Relaxed structures from a DFT study of the aqueous equilibrium [Sn(OH)4(H2O)2] + NH3 ⇌ [Sn(NH3)(OH)4(H2O)] + H2O

They can include metastable forms and fragments. Learned potentials proposed many of the starting structures.

A dissolved species (9 H, 1 N, 5 O and 1 Sn atoms, singlet), relaxed in B3LYP-D4 in a continuum of water:
16
pbc="F F F"
Sn 0.28 -0.285 0.117
N -0.371 0.623 -1.826
H -1.068 1.359 -1.681
H -0.792 -0.08 -2.441
H 0.417 1.042 -2.329
O -1.077 1.41 0.994
O 1.251 -1.703 -0.984
O 1.666 1.209 0.083
O 0.868 -0.826 1.999
O -1.55 -1.193 0.211
H 1.791 -2.269 -0.411
H 2.199 1.189 0.892
H -1.811 1.081 1.541
H -1.464 -2.114 -0.078
H 0.256 -1.485 2.363
H -0.594 2.043 1.55

A dissolved species (9 H, 1 N, 5 O and 1 Sn atoms, singlet), relaxed in B3LYP-D4 in a continuum of water:
16
pbc="F F F"
Sn -0.058 -0.044 0.064
N 0.291 1.688 -1.314
H -0.27 2.503 -1.045
H 1.274 1.98 -1.314
H 0.043 1.452 -2.28
O 1.688 -0.931 -0.529
O -1.08 -1.137 -1.324
O -1.823 0.743 0.729
O -0.43 -1.831 1.509
O 0.92 0.84 1.624
H 1.865 0.623 1.597
H -0.485 -2.691 1.058
H -2.034 -0.985 -1.238
H 1.518 -1.568 -1.24
H -1.676 1.291 1.515
H 0.259 -1.934 2.187

A dissolved species (9 H, 1 N, 5 O and 1 Sn atoms, singlet), relaxed in B3LYP-D4 in a continuum of water:
16
pbc="F F F"
Sn 0.098 -0.116 0.04
N -2.13 -0.242 0.248
H -2.402 -0.969 0.918
H -2.582 -0.463 -0.644
H -2.526 0.643 0.581
O 0.122 1.932 0.107
O 0.354 -0.153 2.065
O 0.021 -0.22 -2.004
O 2.414 -0.02 -0.182
O 0.323 -2.14 0.114
H 0.037 2.328 -0.774
H 0.383 0.75 2.413
H -0.068 0.655 -2.41
H 2.737 0.893 -0.284
H 2.882 -0.371 0.596
H 0.339 -2.508 -0.783

A dissolved species with 12 outer waters (33 H, 1 N, 17 O and 1 Sn atoms, singlet), relaxed in B3LYP-D4 in a continuum of water:
52
pbc="F F F"
Sn -0.706 0.031 -0.114
N -1.284 0.594 -2.199
H -1.67 1.541 -2.215
H -1.995 -0.044 -2.575
H -0.478 0.576 -2.829
O -1.775 1.949 0.336
O 0.226 -1.632 -0.812
O 0.97 1.211 -0.344
O -0.362 -0.229 1.896
O -2.565 -0.857 0.067
H 1.093 -1.827 -0.398
H 0.876 2.092 0.059
H -2.632 1.803 0.815
H -2.819 -1.316 -0.762
H -1.091 -0.741 2.301
H -1.215 2.614 0.829
O 3.489 0.44 0.322
H 2.575 0.738 0.078
H 3.421 -0.537 0.268
O -4.135 1.004 1.214
H -4.215 0.782 2.154
H -3.711 0.208 0.795
O 0.977 -0.663 -4.694
H 0.44 -0.148 -5.314
H 1.33 0 -4.052
O -2.954 -1.894 -2.557
H -2.085 -2.248 -2.885
H -3.639 -2.462 -2.939
O 3.343 0.782 3.001
H 3.501 0.717 2.019
H 4.189 1.038 3.398
O 1.798 -1.586 2.855
H 0.998 -1.118 2.499
H 2.411 -0.855 3.079
O 1.958 1.174 -2.877
H 1.598 1.233 -1.952
H 1.916 2.077 -3.224
O 0.747 1.768 3.344
H 1.698 1.528 3.292
H 0.29 1.027 2.865
O -2.585 -1.995 2.513
H -3.327 -1.606 2.998
H -2.703 -1.689 1.577
O 2.706 -2.24 0.406
H 3.109 -3.118 0.335
H 2.426 -2.134 1.355
O -0.406 -2.601 -3.2
H -0.118 -2.294 -2.296
H 0.015 -1.948 -3.803
O 0.072 3.494 1.422
H -0.075 4.4 1.733
H 0.373 2.965 2.213
